Relaxed structures: amorphous SiO2/HfO2 with an oxide layer of 50% La and 50% Tc

Each slab has the added oxide between SiO2 below and HfO2 above. Learned potentials melted, quenched and relaxed it. DFT then relaxed only its middle, for up to 12 steps.

A slab (Hf24La4O116Si24Tc4), relaxed in r2SCAN:
172
Lattice="10.5 0 0 0 10.5 0 0 0 31" pbc="T T F"
O 0.84 8.941 5.207
O 9.098 7.178 5.449
O 5.346 7.885 5.526
O 3.725 9.862 5.47
O 8.989 4.465 5.712
O 6.382 10.398 5.661
O 1.665 0.791 5.774
O 8.192 1.866 5.867
O 2.261 3.598 5.938
O 4.191 5.452 5.902
O 6.791 5.821 5.927
Si 2.143 9.735 5.911
Si 9.937 8.491 5.986
Si 5.168 9.394 6.094
O 8.937 9.77 6.075
Si 8.383 5.905 6.196
Si 5.375 6.476 6.324
Si 7.77 0.373 6.375
Si 1.586 2.216 6.536
Si 9.028 3.075 6.563
O 0.037 2.566 6.742
Si 2.922 4.879 6.73
O 1.899 6.135 6.969
O 2.336 8.826 7.272
O 10.449 7.977 7.44
Si 1.474 7.513 7.749
O 5.347 9.317 7.722
O 8.534 5.994 7.821
O 2.355 1.893 7.922
O 5.153 6.781 7.922
O 7.542 0.557 7.97
O 8.458 3.424 8.061
O 3.437 4.273 8.161
Si 5.214 8.133 8.837
Si 8.52 4.809 8.931
Si 2.932 2.97 8.976
O 10.085 4.731 9.382
O 1.372 7.322 9.356
Si 7.915 0.861 9.49
O 6.586 7.918 9.688
O 3.953 8.29 9.807
O 9.303 1.592 9.908
O 6.705 1.828 9.937
O 4.122 2.389 9.931
O 1.837 3.568 10.04
O 7.513 4.961 10.154
O 9.234 7.508 10.213
O 8.042 9.962 10.316
Si 0.524 4.337 10.612
Si 0.316 7.249 10.599
Si 7.886 8.379 10.567
O 4.999 10.497 10.618
Si 5.311 1.582 10.677
Si 3.875 9.389 11.008
O 2.444 10.145 11.047
O 0.664 5.815 11.328
Si 9.67 1.816 11.482
O 10.333 3.284 11.646
O 0.58 8.445 11.66
O 0.168 0.627 11.937
Si 1.184 9.889 12.033
La 6.597 5.702 12.077
O 7.46 8.076 12.099
O 5.64 1.875 12.255
O 8.331 1.715 12.384
O 4.297 8.737 12.395
O 4.222 4.911 12.545
Si 6.995 2.28 13.163
O 7.029 3.87 13.309
O 1.71 4.396 13.621
La 6.05 9.394 13.601
O 1.666 9.818 13.572
Tc 3.353 4.308 13.906
O 3.737 2.698 14.156
O 6.01 7.05 14.198
O 6.903 1.326 14.495
O 2.231 7.287 14.596
Si 2.325 8.882 14.689
O 3.866 9.424 15
O 3.808 5.206 15.414
Hf 5.512 6.341 15.866
O 1.561 9.117 16.126
O 1.002 4.224 16.276
O 6.616 4.782 16.299
O 9.818 6.921 16.349
O 6.016 9.684 16.284
Si 4.477 9.263 16.55
O 1.636 1.599 16.559
O 8.816 9.562 16.581
O 9.416 2.456 16.669
La 1.716 6.64 16.698
La 7.297 1.077 16.801
O 7.269 7.322 16.841
O 4.292 7.646 16.873
Tc 0.548 2.8 17.116
O 4.999 1.826 17.151
Tc 8.825 7.995 17.282
O 3.627 10.123 17.588
Hf 1.652 10.019 17.925
Hf 7.336 4.765 18.089
O 4.279 4.284 18.162
O 0.333 8.335 18.174
O 9.24 4.917 18.376
O 0.172 0.785 18.454
Tc 4.545 2.664 18.574
O 6.798 2.944 18.642
O 0.824 3.277 18.764
O 2.973 2.019 19.015
O 8.481 8.079 19.004
O 6.271 5.922 19.215
O 1.31 6.009 19.487
O 7.927 0.652 19.611
O 2.135 9.309 19.75
Hf 10.213 4.666 20.119
O 5.093 2.338 20.242
Hf 0.087 7.891 20.198
O 5.385 9.435 20.182
Hf 9.981 0.93 20.25
O 9.165 2.852 20.556
Hf 7.171 2.379 20.817
O 9.527 6.333 20.783
O 9.565 9.535 20.839
Hf 7.246 9.475 20.876
O 4.024 7.169 21.047
O 3.88 4.452 21.073
Hf 5.685 5.939 21.062
Hf 3.631 9.287 21.089
Hf 2.475 5.87 21.179
Hf 2.883 2.387 21.263
O 1.132 1.264 21.351
O 1.259 4.159 21.547
O 3.728 0.694 21.566
O 6.605 4.181 21.572
O 6.665 7.616 21.634
O 6.684 0.685 21.741
O 1.405 7.636 21.68
O 2.599 2.422 23.292
O 7.848 2.433 23.284
O 2.601 5.928 23.291
O 7.851 5.919 23.283
O 2.597 9.424 23.291
O 7.846 9.421 23.283
O 0.074 2.426 23.478
O 5.322 2.426 23.478
O 0.077 5.927 23.483
O 5.324 5.925 23.476
O 0.071 9.426 23.478
O 5.32 9.426 23.479
Hf 1.191 0.676 23.774
Hf 6.437 0.676 23.767
Hf 1.194 4.176 23.774
Hf 6.445 4.176 23.769
Hf 1.193 7.677 23.776
Hf 6.44 7.676 23.766
Hf 3.859 2.424 24.874
Hf 9.106 2.425 24.868
Hf 3.861 5.924 24.872
Hf 9.106 5.923 24.87
Hf 3.856 9.424 24.875
Hf 9.104 9.424 24.867
O 2.565 0.674 25.246
O 7.814 0.677 25.232
O 2.57 4.177 25.244
O 7.817 4.177 25.245
O 2.567 7.677 25.247
O 7.815 7.673 25.236
O 5.007 0.675 25.299
O 10.254 0.675 25.296
O 5.012 4.175 25.297
O 10.259 4.173 25.298
O 5.01 7.674 25.295
O 10.256 7.677 25.299

A slab (Hf24La4O116Si24Tc4), relaxed in r2SCAN:
172
Lattice="10.5 0 0 0 10.5 0 0 0 31" pbc="T T F"
O 9.739 0.756 5.175
O 1.187 9.284 5.304
O 9.006 8.667 5.502
O 8.738 3.546 5.601
O 8.251 6.157 5.586
Si 10.173 9.781 5.761
O 3.973 8.956 5.904
O 6.047 0.08 6.019
O 2.245 6.961 5.961
Si 9.345 2.083 6.085
O 5.645 2.652 6.111
O 3.972 4.904 6.11
O 6.487 8.022 6.173
Si 2.411 8.58 6.176
Si 8.047 7.609 6.3
Si 8.325 4.835 6.523
O 3.032 2.526 6.629
Si 5.438 9.182 6.579
Si 4.377 3.445 6.743
Si 6.451 1.424 6.823
O 0.265 2.458 6.751
O 8.058 1.578 6.946
Si 2.793 5.747 6.89
Si 1.647 2.975 7.384
O 1.712 4.614 7.361
O 6.914 4.845 7.37
O 10.213 9.863 7.382
O 9.506 5.06 7.636
O 2.159 9.079 7.712
O 8.411 7.379 7.908
O 3.34 6.514 8.202
O 5.422 9.258 8.222
O 4.755 3.789 8.303
O 0.404 7.352 8.305
Si 0.667 8.96 8.326
O 5.941 1.275 8.356
Si 9.608 6.411 8.534
O 1.731 2.239 8.813
Si 6.05 4.673 8.751
Si 5.853 10.446 9.277
O 7.19 3.941 9.629
O 5.4 5.93 9.593
Si 3.826 6.434 9.746
O 0.32 9.388 9.785
O 7.261 9.996 9.986
O 9.574 5.99 10.096
O 0.152 3.549 10.246
Si 1.246 2.365 10.342
O 4.955 0.566 10.523
O 3.533 7.868 10.504
O 2.961 5.366 10.64
O 8.334 1.754 10.783
O 0.607 1.064 11.033
Si 7.612 3.201 10.985
Si 10.015 4.772 11.083
Si 0.323 10.004 11.241
Si 7.956 0.238 11.267
O 2.479 2.63 11.345
O 6.178 2.864 11.666
Si 5.515 1.389 11.823
O 8.651 4.184 11.773
O 9.276 9.96 11.816
Si 2.903 8.312 11.989
O 1.466 9.163 12.008
O 0.683 5.221 12.111
Si 2.315 5.418 12.151
O 6.752 0.443 12.392
O 2.583 6.895 12.734
O 3.938 9.193 12.799
O 4.343 1.734 12.904
Si 2.921 2.662 12.91
O 2.998 4.286 13.117
O 2.13 1.897 14.067
La 4.078 10.415 14.631
O 5.96 8.748 15.198
O 3.513 7.543 15.546
O 5.93 5.961 15.791
O 2.284 10.21 15.869
O 8.75 1.578 16.033
O 4.323 3.511 16.042
O 6.063 0.941 16.056
La 0.89 1.349 16.1
Tc 5.179 7.445 16.054
O 10.179 3.815 16.368
Tc 7.533 0.726 16.871
O 8.011 9.58 16.907
O 0.401 7.801 17.199
O 2.179 2.866 17.648
Tc 3.789 3.562 17.633
O 5.059 7.865 17.711
La 2.46 8.741 17.733
O 0.307 10.4 17.929
Tc 9.853 4.215 17.992
O 8.207 4.702 18.117
O 3.913 0.07 18.215
Hf 9.579 8.616 18.239
O 3.903 5.19 18.264
O 0.522 5.416 18.422
O 7.442 1.274 18.512
O 8.041 7.332 18.511
O 4.787 2.579 18.572
O 10.063 2.769 18.921
Hf 7.536 6.161 19.933
O 10.335 7.826 19.95
Hf 4.193 0.382 20.085
La 0.749 0.753 20.078
O 2.565 7.109 20.107
O 9.108 10.009 20.13
O 6 4.628 20.183
O 5.712 7.087 20.189
O 2.505 9.662 20.171
O 5.969 9.713 20.201
O 2.353 4.622 20.367
O 9.406 5.135 20.409
Hf 4.167 5.8 20.533
Hf 7.418 0.549 20.64
Hf 0.817 6.063 20.551
O 2.888 1.818 20.722
O 5.647 1.644 21.015
O 8.041 2.342 21.318
O 7.854 7.455 21.518
O 0.463 2.371 21.696
Hf 6.127 3.429 21.746
Hf 9.573 8.639 21.735
Hf 2.274 3.307 21.828
Hf 9.431 3.685 21.832
Hf 5.889 8.396 21.757
Hf 2.493 8.478 21.805
O 4.154 7.188 22.097
O 0.747 7.347 22.138
O 4.242 4.371 22.157
O 4.215 9.79 22.181
O 0.682 9.909 22.208
O 7.656 4.675 22.345
O 0.711 4.779 22.295
O 7.656 9.93 22.292
O 2.456 3.476 23.922
O 5.944 3.473 23.925
O 9.432 3.475 23.919
O 2.466 8.727 23.915
O 5.956 8.724 23.92
O 9.447 8.726 23.917
O 2.452 0.755 24.108
O 5.95 0.755 24.117
O 9.447 0.753 24.11
O 2.454 6.002 24.118
O 5.95 6.004 24.123
O 9.449 6.001 24.117
Hf 0.699 4.895 24.402
Hf 4.202 4.889 24.411
Hf 7.696 4.888 24.408
Hf 0.701 10.144 24.395
Hf 4.203 10.14 24.399
Hf 7.698 10.139 24.401
Hf 2.449 2.225 25.503
Hf 5.946 2.226 25.51
Hf 9.444 2.226 25.502
Hf 2.457 7.48 25.503
Hf 5.955 7.48 25.51
Hf 9.453 7.478 25.503
O 0.697 1.085 25.92
O 4.194 1.08 25.926
O 7.699 1.08 25.928
O 0.691 3.525 25.869
O 4.196 3.523 25.888
O 7.69 3.523 25.886
O 0.703 6.338 25.926
O 4.202 6.334 25.934
O 7.705 6.333 25.932
O 0.707 8.778 25.866
O 4.207 8.776 25.878
O 7.703 8.775 25.88

A slab (Hf24La4O116Si24Tc4), relaxed in r2SCAN:
172
Lattice="10.5 0 0 0 10.5 0 0 0 31" pbc="T T F"
O 8.508 2.124 5.433
O 8 7.351 5.444
O 0.157 7.94 5.401
O 2.84 7.321 5.484
O 0.565 1.267 5.588
O 5.411 6.386 5.649
O 2.162 9.77 5.598
O 5.884 2.443 5.673
O 3.276 1.653 5.804
O 7.429 4.682 5.802
O 9.048 9.944 5.799
Si 1.643 8.293 5.981
Si 9.534 1 6.066
Si 7.337 3.072 6.107
Si 6.974 6.236 6.12
Si 9.2 8.319 6.05
Si 1.981 0.748 6.213
Si 3.934 6.487 6.343
Si 4.66 1.943 6.623
O 3.195 5.057 6.568
O 4.979 0.571 7.438
O 1.437 8.235 7.578
O 9.583 1.3 7.67
O 7.467 2.858 7.715
O 4.41 3.12 7.712
O 7.012 6.582 7.721
O 9.196 7.953 7.653
O 4.149 7.168 7.784
O 1.915 0.639 7.859
Si 3.121 4.091 7.856
O 1.792 3.168 7.988
O 7.395 0.229 8.285
Si 8.22 1.629 8.473
Si 5.835 0.018 8.691
Si 8.152 7.243 8.681
Si 1.863 1.843 8.95
O 8.885 5.845 9.103
O 5.396 9.028 9.108
Si 4.446 7.715 9.241
Si 1.465 7.922 9.17
O 3.254 4.91 9.259
O 0.848 6.483 9.656
O 2.964 8.109 9.792
O 0.626 1.768 9.946
O 3.176 1.909 9.885
O 5.614 1.032 9.964
O 8.586 2.123 9.986
O 7.829 8.075 10
O 0.556 9.015 9.974
O 5.101 6.521 10.121
Si 10.003 5.753 10.239
O 5.25 3.695 10.277
Si 4.643 2.203 10.526
Si 4.362 5.078 10.471
O 10.272 4.2 10.576
Si 9.976 2.623 10.67
O 9.332 6.517 11.526
Si 8.26 7.793 11.573
Si 0.327 9.105 11.558
O 3.905 5.142 11.999
O 9.283 9.029 11.976
O 4.454 2.152 12.133
O 10.109 2.217 12.25
O 0.956 10.434 12.158
O 1.22 7.902 12.289
O 7.007 7.782 12.512
Si 0.645 1.242 13.007
Si 3.777 1.462 13.44
O 2.087 1.789 13.444
O 1.25 5.32 13.496
O 4.146 10.423 13.502
Tc 1.67 6.922 13.749
La 4.741 4.65 14.108
O 3.371 7.017 14.069
La 5.506 8.642 14.101
O 10.4 0.842 14.448
O 7.181 4.198 14.391
O 4.145 2.408 14.697
O 8.719 6.464 14.659
O 7.927 9.678 14.764
O 6.066 6.489 15.085
O 0.854 7.471 15.094
Tc 8.883 0.417 15.421
Tc 8.104 5.162 15.494
O 7.894 1.754 15.55
O 9.435 4.048 15.782
O 1.898 4.125 16.139
O 2.443 9.887 16.059
La 2.1 1.574 16.181
O 4.903 8.578 16.358
O 4.297 5.195 16.563
O 9.413 10.475 16.95
O 7.207 5.295 17.078
Hf 5.516 6.814 17.057
Si 3.116 4.332 17.232
O 9.6 6.134 17.214
Hf 0.272 4.546 17.468
O 0.267 2.508 17.678
O 3.64 2.865 17.686
Hf 3.26 9.213 17.675
O 7.074 1.108 18.127
O 2.191 5.186 18.321
O 2.101 0.591 18.436
O 4.024 7.309 18.376
O 4.6 10.374 18.511
O 6.694 7.36 18.623
Hf 8.405 6.283 18.842
O 9.791 4.653 19.314
O 2.028 8.503 19.307
Hf 0.636 1.594 19.425
Hf 3.961 1.546 19.485
O 5.892 2.921 19.484
O 9.334 7.808 19.506
Tc 7.229 1.467 19.745
O 8.958 2.231 19.726
O 2.217 2.716 19.758
Hf 2.78 6.677 19.855
O 7.978 10.432 20.322
O 7.509 5.155 20.549
La 5.706 8.86 20.491
O 5.755 0.783 20.575
O 4.112 5.23 20.583
O 0.243 10.473 20.62
O 1.412 5.645 20.84
O 3.247 0.358 20.919
Hf 9.097 3.854 21.042
Hf 5.731 4.148 21.101
Hf 9.287 8.949 21.067
Hf 1.997 9.41 21.13
Hf 2.319 3.997 21.226
O 3.625 7.927 21.385
O 0.416 2.922 21.51
O 7.404 2.744 21.581
O 4.105 2.861 21.569
O 7.522 8.043 21.616
O 0.472 8.076 21.694
O 2.193 3.964 23.241
O 5.691 3.971 23.239
O 9.192 3.965 23.236
O 2.194 9.213 23.24
O 5.692 9.22 23.237
O 9.189 9.216 23.238
O 2.191 1.435 23.433
O 5.691 1.443 23.431
O 9.192 1.438 23.433
O 2.191 6.685 23.434
O 5.691 6.693 23.438
O 9.192 6.688 23.428
Hf 0.443 2.552 23.723
Hf 3.941 2.556 23.722
Hf 7.442 2.557 23.72
Hf 0.442 7.802 23.72
Hf 3.94 7.805 23.724
Hf 7.442 7.807 23.721
Hf 2.191 5.216 24.826
Hf 5.691 5.219 24.826
Hf 9.191 5.218 24.82
Hf 2.191 10.466 24.825
Hf 5.691 10.47 24.821
Hf 9.19 10.467 24.823
O 3.941 1.115 25.248
O 7.44 1.117 25.246
O 0.441 3.922 25.194
O 3.942 3.923 25.197
O 7.442 3.924 25.194
O 0.438 6.364 25.249
O 7.444 6.367 25.247
O 0.44 9.172 25.191
O 3.943 9.174 25.198
O 7.442 9.174 25.195
O 0.441 1.113 25.252
O 3.939 6.365 25.252

A slab (Hf24La4O116Si24Tc4), relaxed in r2SCAN:
172
Lattice="10.5 0 0 0 10.5 0 0 0 31" pbc="T T F"
O 2.934 7.616 5.084
O 2.021 5.082 5.237
O 2.283 10.496 5.452
O 10.009 3.853 5.603
O 4.697 5.555 5.642
Si 3.159 6.142 5.768
O 1.854 2.555 5.857
O 7.084 4.106 5.858
Si 1.091 3.98 6.036
Si 2.674 8.983 5.966
O 6.705 0.15 6.216
Si 2.622 1.268 6.436
O 4.266 1.364 6.423
Si 8.585 3.684 6.449
O 9.384 10.019 6.412
Si 6.032 5.204 6.532
O 4.204 9.258 6.543
Si 5.177 0.056 6.823
O 8.49 2.088 6.793
O 6.965 6.523 6.785
O 1.292 8.655 6.797
Si 8.154 0.487 6.944
O 9.471 7.399 7.016
Si 10.236 8.835 7.208
O 2.877 6.383 7.355
O 1.141 4.42 7.602
O 8.774 4.814 7.629
Si 8.352 6.4 7.648
O 2.164 1.002 7.995
O 5.543 4.683 8.006
Si 2.068 5.465 8.418
O 5.476 10.496 8.386
O 8.065 0.122 8.522
O 10.206 9.215 8.789
O 7.912 6.821 9.125
O 3.211 4.769 9.297
Si 4.818 4.888 9.442
O 1.056 6.293 9.38
Si 2.439 1.112 9.602
Si 9.049 9.986 9.633
Si 5.329 0.026 9.983
O 5.063 6.362 10.087
O 3.883 0.71 10.164
O 2.099 2.603 10.153
O 5.253 3.607 10.313
O 1.493 0.088 10.385
O 9.56 0.622 10.649
O 6.362 1.131 10.625
Si 8.223 7.277 10.626
O 8.415 8.869 10.616
O 5.409 9.009 10.616
Si 0.54 6.104 10.908
O 9.448 6.352 11.11
Si 6.097 2.611 11.294
O 0.81 4.571 11.34
Si 5.377 7.479 11.251
Si 0.414 0.48 11.525
Si 1.586 3.183 11.577
O 6.963 7.011 11.636
O 1.271 7.245 11.793
O 7.254 3.496 11.939
O 0.749 1.928 12.217
O 5.057 2.223 12.527
O 4.512 7.284 12.572
O 0.535 9.779 12.581
O 2.734 3.575 12.663
Si 0.738 8.221 12.999
O 8.706 1.211 13.233
Si 4.118 3.197 13.407
O 9.593 3.932 13.411
La 7.301 5.072 13.55
O 9.864 7.691 13.645
O 5.713 10.268 13.555
O 4.893 4.526 13.88
Tc 9.156 2.48 14.248
O 1.789 8.065 14.241
O 3.766 2.047 14.609
La 3.618 6.587 14.587
Tc 4.962 0.605 14.778
O 7.731 3.095 15.025
O 6.098 6.856 15.061
O 10.41 1.922 15.279
O 8.572 6.173 15.454
Hf 10.451 7.649 15.627
O 3.956 9.951 15.55
O 7.773 8.92 15.84
O 6.091 1.176 15.97
Tc 7.394 7.323 16.2
O 1.09 6.296 16.354
O 0.322 9.397 16.424
La 1.836 0.724 16.646
O 3.939 5.071 16.639
O 0.195 3.736 17.302
O 8.206 1.36 17.41
O 9.336 7.459 17.448
Si 6.65 1.23 17.651
O 6.64 7.181 17.706
Hf 10.345 5.555 18.021
O 8.469 4.545 18.219
Tc 3.475 5.569 18.245
O 3.391 7.281 18.194
O 5.937 10.402 18.215
O 0.27 0.85 18.303
O 2.118 9.615 18.317
Hf 9.488 2.609 18.405
O 3.105 1.575 18.499
O 5.946 2.421 18.459
Hf 10.488 9.157 18.528
O 1.937 5.031 18.763
O 0.86 7.431 19.369
O 4.566 5.171 19.495
O 8.966 9.76 19.718
Hf 4.764 1.315 19.764
Hf 1.702 1.109 19.895
O 0.537 2.772 19.859
La 6.878 8.808 19.856
O 9.801 5.53 19.973
Hf 2.636 8.564 20.014
O 8.532 2.81 20.176
Hf 7.884 4.745 20.259
O 6.84 6.457 20.301
O 0.864 9.787 20.404
O 4.457 7.905 20.475
O 3.342 10.409 20.709
O 5.886 0.166 20.984
O 4.056 2.567 21.059
Hf 0.304 6.516 21.439
Hf 10.137 3.007 21.648
Hf 5.291 6.469 21.603
O 9.491 7.97 21.649
Hf 9.836 9.924 21.743
O 6.31 4.318 21.776
O 1.179 4.651 21.848
O 1.978 7.737 21.831
O 1.15 1.367 21.872
O 8.89 4.635 22.095
O 6.417 8.443 22.139
O 8.954 1.229 22.206
O 3.917 5.267 22.747
Hf 4.995 9.84 22.689
Hf 4.801 3.301 22.766
O 5.678 1.551 23.24
O 6.349 6.381 23.303
O 4.283 7.933 23.425
O 0.756 9.742 23.423
O 0.391 3.097 23.549
O 8.767 9.716 23.547
O 0.61 6.357 23.563
Hf 1.967 1.105 23.685
Hf 7.573 0.962 23.838
O 3.016 2.923 23.838
Hf 7.606 4.785 23.803
O 8.653 6.575 23.801
Hf 1.91 4.718 23.863
Hf 2.198 8.142 23.872
O 8.262 2.881 24.042
O 3.194 10.066 24.11
Hf 7.269 8.085 24.208
O 6.266 9.878 24.206
O 5.697 4.298 24.583
Hf 4.824 6.162 24.662
O 2.828 6.308 24.923
Hf 10.074 9.815 25.136
Hf 9.898 2.93 25.243
O 0.786 1.147 25.348
Hf 10.013 6.468 25.262
O 8.782 0.965 25.53
O 0.867 8.193 25.502
O 0.779 4.572 25.571
O 8.803 4.756 25.583
O 6.099 7.288 25.613
O 8.84 8.225 25.687

A slab (Hf24La4O116Si24Tc4), relaxed in r2SCAN:
172
Lattice="10.5 0 0 0 10.5 0 0 0 31" pbc="T T F"
O 0.076 7.246 5.273
O 2.615 6.814 5.449
O 7.717 6.801 5.802
O 5.443 2.107 5.939
O 3.907 4.44 5.853
O 1.752 9.341 5.915
O 6.523 4.466 5.99
Si 1.427 7.761 6.024
O 3.986 0.092 6.099
O 5.176 6.732 6.091
Si 9.23 7.217 6.202
Si 3.738 6.014 6.281
O 6.92 10.473 6.285
Si 5.208 3.607 6.416
O 9.103 8.836 6.388
Si 5.449 0.635 6.619
Si 6.545 5.991 6.558
Si 2.524 10.424 6.846
O 1.488 1.186 7.072
Si 8.323 10.082 7.055
O 9.539 5.99 7.246
O 9.348 0.839 7.257
O 10.342 3.313 7.286
O 1.266 7.563 7.641
Si 0.108 1.765 7.767
O 3.376 6.123 7.866
O 5.057 3.62 8.033
Si 10.142 4.735 8.067
O 5.37 0.556 8.238
O 6.45 5.825 8.209
O 2.964 9.984 8.365
O 7.96 9.428 8.482
Si 2.001 6.512 8.637
O 1.083 5.178 8.677
Si 5.653 4.68 9.096
Si 4.172 0.146 9.244
O 9.123 4.635 9.283
O 0.071 1.58 9.379
O 3.62 1.48 9.984
O 6.768 3.945 10.049
O 2.255 7.201 10.045
Si 7.938 9.016 10.024
O 4.5 5.157 10.139
O 6.77 7.855 10.264
O 4.604 9.558 10.36
O 9.438 8.692 10.52
Si 8.28 4.258 10.607
Si 0.017 2.171 10.898
O 1.515 2.847 11
O 7.122 10.046 11.049
O 9.145 2.962 11.133
Si 5.885 8.95 11.131
Si 2.936 2.109 11.297
Si 3.991 4.79 11.621
Si 1.956 6.768 11.56
O 2.424 5.237 11.81
O 8.241 5.302 11.805
O 3.967 3.207 11.937
O 0.385 6.901 11.886
Si 10.174 8.411 11.944
O 0.995 9.344 12.104
O 0.018 1.144 12.162
O 2.657 0.925 12.374
O 2.926 7.624 12.517
O 5.414 8.323 12.552
O 4.771 5.687 12.74
Si 1.225 0.277 12.794
Si 4.373 7.239 13.174
O 9.231 8.351 13.2
La 8.872 6.163 13.766
O 6.923 10.491 13.962
O 1.293 0.116 14.42
O 4.07 7.229 14.733
O 7.112 7.785 14.702
O 0.303 5.227 14.83
O 0.542 2.559 15.219
La 2.519 5.103 15.182
Tc 6.84 9.401 15.229
O 6.728 3.332 15.273
Si 1.072 1.143 15.735
La 2.843 8.916 16.018
O 5.248 9.528 16.011
O 8.452 5.368 16.125
Hf 10.116 3.99 16.425
O 2.516 1.346 16.472
O 4.2 3.508 16.486
O 7.926 9.859 16.453
Tc 5.926 3.165 16.746
O 0.258 0.224 16.802
O 2.379 6.768 16.77
O 9.576 7.643 16.915
O 9.172 2.392 17.118
O 1.505 4.304 17.188
O 6.06 1.562 17.371
O 6.884 7.296 17.353
Tc 8.433 6.583 17.548
O 6.516 4.293 17.852
Hf 2.689 2.571 18.148
O 3.412 9.276 18.058
O 9.446 4.896 18.234
Hf 9.78 1.015 18.394
Hf 2.21 6.047 18.608
La 5.714 9.786 18.574
O 3.372 4.313 18.955
O 0.96 2.389 19.061
O 3.781 1.252 19.232
O 8.172 0.044 19.251
O 8.55 6.936 19.277
O 1.356 7.806 19.332
O 9.004 2.728 19.556
O 3.93 6.637 19.675
O 0.72 0.122 19.759
Hf 2.419 9.562 19.834
O 0.668 5.448 19.906
Tc 9.53 4.279 20.126
O 7.911 4.781 20.49
O 4.405 9.492 20.461
O 6.721 8.433 20.721
O 5.397 3.127 20.891
Hf 4.029 4.527 20.856
Hf 4.449 1.468 21.224
Hf 0.991 1.704 21.203
O 2.792 2.968 21.246
Hf 0.653 7.208 21.229
Hf 8.088 10.057 21.176
Hf 7.785 6.814 21.254
O 9.376 8.367 21.322
O 10.409 3.497 21.433
Hf 4.339 7.63 21.353
O 2.392 8.355 21.507
O 2.56 0.492 21.695
O 6.258 0.479 21.692
O 5.855 6.028 21.68
O 9.674 0.68 21.758
O 2.77 5.854 21.808
O 9.627 5.869 21.764
O 0.876 1.838 23.404
O 4.366 1.838 23.404
O 7.872 1.834 23.401
O 0.879 7.086 23.385
O 4.362 7.086 23.386
O 7.872 7.08 23.383
O 0.874 4.556 23.597
O 4.374 4.557 23.597
O 7.874 4.551 23.587
O 0.877 9.81 23.587
O 4.372 9.811 23.587
O 7.874 9.806 23.58
Hf 2.624 0.429 23.884
Hf 6.124 0.424 23.879
Hf 9.626 0.423 23.88
Hf 2.624 5.674 23.875
Hf 6.125 5.668 23.871
Hf 9.624 5.667 23.871
Hf 0.874 3.087 24.991
Hf 4.374 3.087 24.99
Hf 7.874 3.085 24.987
Hf 0.876 8.334 24.971
Hf 4.372 8.335 24.972
Hf 7.874 8.332 24.966
O 6.122 7.039 25.337
O 9.625 7.037 25.339
O 2.623 1.791 25.366
O 6.124 1.788 25.357
O 9.624 1.786 25.359
O 2.624 4.236 25.41
O 6.127 4.233 25.409
O 9.62 4.232 25.408
O 2.622 7.041 25.35
O 2.624 9.484 25.403
O 6.126 9.479 25.398
O 9.623 9.477 25.396
